Relaxed crystal structures

NaMgBO3 (Pmmn), no spin, relaxed in r2SCAN:
{"group": "Pmmn", "origin": 2, "cell": {"a": 4.889, "b": 3.145, "c": 8.361}, "sites": [["Na", "2b", 0.25, 0.75, 0.5816], ["Mg", "2a", 0.25, 0.25, 0.9269], ["B", "2a", 0.25, 0.25, 0.235], ["O", "2a", 0.25, 0.25, 0.3934], ["O", "4f", 0.489, 0.25, 0.141]]}
